Relaxed structures: R-3m KSmS2(0001) on R-3c Al2O3(0001)

4 cells of KSmS2(0001) on 3 of Al2O3(0001), with [1-210] along [10-10]; the film is strained by +0.0% and +0.0% in the plane and +0.1% along its normal. The learned potential PET-MAD placed the film on the substrate, for up to three pairs of terminations. DFT then relaxed up to 6 Å on each side of the interface, with the rest of the substrate held and the rest of the film rigid, and the same atoms of each slab alone.

The interface (48 Al, 12 K, 72 O, 24 S and 12 Sm atoms), relaxed in r2SCAN+rVV10:
168
Lattice="0 8.2256 0 -7.1236 -4.1128 0 0 0 51.84" pbc="T T F"
Al -2.374 -1.37 6.815
Al -4.748 2.742 6.815
Al 0.001 2.742 6.815
O -6.32 -2.845 7.008
O -4.053 -1.332 7.007
O -6.249 0.062 7.008
O -1.5 0.062 7.008
O -3.945 1.268 7.008
O -6.427 2.781 7.007
O -1.678 2.781 7.007
O -3.874 4.175 7.008
O -1.571 5.381 7.008
Al -2.374 1.37 7.891
Al -4.749 5.483 7.891
Al 0 5.483 7.891
Al -4.749 0 8.154
Al 0 0 8.154
Al -2.374 4.112 8.154
O -5.489 -1.463 9.154
O -3.112 0.089 9.155
O -5.646 1.371 9.156
O -0.896 1.371 9.156
O -3.115 2.649 9.154
O -5.486 4.202 9.155
O -0.737 4.202 9.155
O -3.271 5.484 9.156
O -0.74 6.762 9.154
Al -4.749 2.741 10.029
Al 0 2.741 10.029
Al -2.374 6.854 10.029
Al -4.749 -2.742 10.486
Al -2.375 1.371 10.486
Al 0 5.484 10.486
O -6.396 -2.631 11.332
O -3.829 -1.371 11.332
O -6.396 -0.111 11.332
O -1.647 -0.111 11.332
O -4.022 1.482 11.332
O -6.203 2.742 11.332
O -1.454 2.742 11.332
O -4.022 4.001 11.332
O -1.647 5.595 11.332
Al -4.749 0 12.17
Al 0 0 12.17
Al -2.374 4.113 12.17
Al -2.374 -1.371 12.652
Al -4.749 2.742 12.652
Al 0 2.742 12.652
O -5.476 -1.259 13.491
O -3.295 0 13.491
O -5.476 1.26 13.491
O -0.727 1.259 13.491
O -3.102 2.853 13.491
O -5.669 4.113 13.491
O -0.92 4.113 13.491
O -3.102 5.372 13.491
O -0.727 6.966 13.491
Al -4.749 -2.742 14.329
Al -2.374 1.371 14.329
Al 0 5.484 14.329
Al -4.749 0 14.811
Al 0 0 14.811
Al -2.374 4.113 14.811
O -6.203 -2.742 15.649
O -4.022 -1.482 15.649
O -6.396 0.111 15.649
O -1.647 0.111 15.649
O -3.829 1.371 15.649
O -6.396 2.63 15.649
O -1.647 2.631 15.649
O -4.022 4.224 15.649
O -1.454 5.484 15.649
Al -2.374 -1.371 16.487
Al -4.749 2.742 16.487
Al 0 2.742 16.487
Al -4.749 -2.742 16.97
Al -2.374 1.371 16.97
Al 0 5.484 16.97
O -5.669 -1.371 17.808
O -3.102 -0.111 17.808
O -5.476 1.482 17.808
O -0.727 1.482 17.808
O -3.295 2.742 17.808
O -5.476 4.001 17.808
O -0.727 4.001 17.808
O -3.102 5.595 17.808
O -0.92 6.855 17.808
Al -4.763 0.03 18.678
Al -7.093 4.115 18.673
Al -2.392 4.086 18.661
Al -2.373 6.855 18.986
Al -4.754 2.744 19.145
Al -7.116 -1.371 19.163
O -6.387 -2.866 19.98
O -1.536 -0.052 20.035
O -6.19 0.01 19.982
O -4.016 1.28 19.984
O -6.395 2.839 19.991
O -1.663 2.854 19.969
O -3.846 4.108 19.988
O -1.651 5.477 20.038
O -3.918 -1.307 20.051
Al -7.094 1.37 21.043
Al -2.383 1.41 21.013
Al -4.779 5.459 21.072
Al -7.108 -4.093 21.303
Al -4.785 0.009 21.322
Al -2.369 4.077 21.273
Al -2.403 -1.372 21.489
O -5.49 -1.413 22.14
O -3.16 0.087 22.067
O -0.827 1.394 22.103
O -0.764 4.154 22.101
O -3.224 5.435 22.085
O -0.764 6.827 22.111
O -5.621 1.335 22.194
O -3.083 2.705 22.212
O -5.556 4.189 22.196
Al -4.75 2.744 22.552
Al -7.087 -1.354 22.825
K -1.891 0.482 24.164
K -1.742 5.253 24.159
S -0.271 2.844 25.296
S -4.088 0.877 25.951
S -4.031 4.989 25.953
S -0.463 7.025 26.053
Sm -6.384 -3.239 27.293
Sm -6.393 0.857 27.339
Sm -2.946 2.918 27.36
Sm -2.883 -1.193 27.472
S -5.286 -1.199 28.907
S -1.636 0.927 28.864
S -5.234 2.915 28.868
S -1.649 4.917 28.879
K -4.047 0.864 30.999
K -0.485 2.92 30.999
K -4.047 4.976 30.999
K -0.485 7.033 30.999
S -6.421 -3.249 33.126
S -2.859 -1.193 33.126
S -6.421 0.864 33.126
S -2.859 2.92 33.126
Sm -5.234 -1.193 34.645
Sm -1.672 0.864 34.645
Sm -5.234 2.92 34.645
Sm -1.672 4.976 34.645
S -4.047 0.864 36.165
S -0.485 2.92 36.165
S -4.047 4.976 36.165
S -0.485 7.033 36.165
K -6.421 -3.249 38.292
K -2.859 -1.193 38.292
K -6.421 0.864 38.292
K -2.859 2.92 38.292
S -5.214 -1.193 40.409
S -1.695 0.864 40.411
S -5.214 2.92 40.409
S -1.695 4.977 40.411
Sm -0.461 2.916 41.833
Sm -0.461 7.029 41.833
Sm -4.072 0.86 41.896
Sm -4.072 4.973 41.896
S -6.435 -3.249 43.29
S -2.84 -1.194 43.336
S -6.435 0.864 43.29
S -2.84 2.918 43.336
K -1.642 0.86 45.145
K -1.642 4.973 45.145

The strained slab of R-3m KSmS2(0001) alone (12 K, 24 S and 12 Sm atoms), relaxed in r2SCAN+rVV10:
48
Lattice="0 8.2256 0 -7.1236 -4.1128 0 0 0 34.56" pbc="T T F"
K -1.713 0.884 6.687
K -1.714 4.996 6.687
S -4.039 0.885 8.51
S -0.51 2.941 8.46
S -4.039 4.998 8.51
S -0.51 7.053 8.46
Sm -6.404 -3.229 9.968
Sm -2.889 -1.173 10.03
Sm -6.404 0.883 9.968
Sm -2.889 2.94 10.03
S -5.266 -1.174 11.508
S -1.657 0.883 11.516
S -5.266 2.939 11.508
S -1.657 4.996 11.516
K -4.054 0.884 13.629
K -0.493 2.94 13.629
K -4.054 4.997 13.629
K -0.493 7.053 13.629
S -6.429 -3.229 15.756
S -2.867 -1.172 15.756
S -6.429 0.884 15.756
S -2.867 2.94 15.756
Sm -5.242 -1.172 17.275
Sm -1.68 0.884 17.275
Sm -5.242 2.94 17.275
Sm -1.68 4.997 17.275
S -4.054 0.884 18.795
S -0.493 2.94 18.795
S -4.054 4.997 18.795
S -0.493 7.053 18.795
K -6.429 -3.229 20.922
K -2.867 -1.172 20.922
K -6.429 0.884 20.922
K -2.867 2.94 20.922
S -5.222 -1.172 23.039
S -1.702 0.885 23.041
S -5.222 2.941 23.039
S -1.702 4.998 23.041
Sm -4.08 0.88 24.526
Sm -0.469 2.937 24.463
Sm -4.08 4.993 24.526
Sm -0.469 7.049 24.463
S -6.443 -3.228 25.92
S -6.443 0.885 25.92
S -2.848 -1.174 25.966
S -2.848 2.939 25.966
K -1.649 0.881 27.776
K -1.649 4.993 27.776
